Relaxed crystal structures

Lu2Cu2O5 (Pna21), relaxed in r2SCAN:
{"group": "Pna2_1", "cell": {"a": 10.689, "b": 3.404, "c": 12.34}, "sites": [["Lu", "4a", 0.0423, 0.2177, 0], ["Lu", "4a", 0.208, 0.2172, 0.3287], ["Cu", "4a", 0.0112, 0.3434, 0.7173], ["Cu", "4a", 0.2383, 0.1519, 0.612], ["O", "4a", 0.0712, 0.2805, 0.5665], ["O", "4a", 0.0761, 0.7243, 0.3572], ["O", "4a", 0.1247, 0.3258, 0.1645], ["O", "4a", 0.1782, 0.2142, 0.7632], ["O", "4a", 0.1742, 0.7195, 0.9722]]}

LaTa7O19 (P-6c2), no spin, relaxed in r2SCAN:
{"group": "P-6c2", "cell": {"a": 6.243, "c": 20.029}, "sites": [["La", "2c", "1/3", "2/3", 0], ["Ta", "2e", "2/3", "1/3", 0], ["Ta", "12l", 0.3598, 1.0017, 0.1563], ["O", "12l", 0.4311, 0.0555, 0.0575], ["O", "12l", 0.754, 0.9996, 0.1538], ["O", "6k", 0.3758, 0.9573, 0.25], ["O", "4i", "2/3", "1/3", 0.1681], ["O", "4h", "1/3", "2/3", 0.1327]]}

Lu2Si2O7 (P21/c), relaxed in r2SCAN:
{"group": "P2_1/c", "cell": {"a": 4.704, "b": 10.629, "c": 5.491, "beta": 96.25}, "sites": [["Lu", "4e", 0.8913, 0.3488, 0.0926], ["Si", "4e", 0.3605, 0.387, 0.6466], ["O", "2b", 0.5, 0.5, 0.5], ["O", "4e", 0.2043, 0.4496, 0.8699], ["O", "4e", 0.1223, 0.316, 0.4589], ["O", "4e", 0.6198, 0.2955, 0.7568]]}
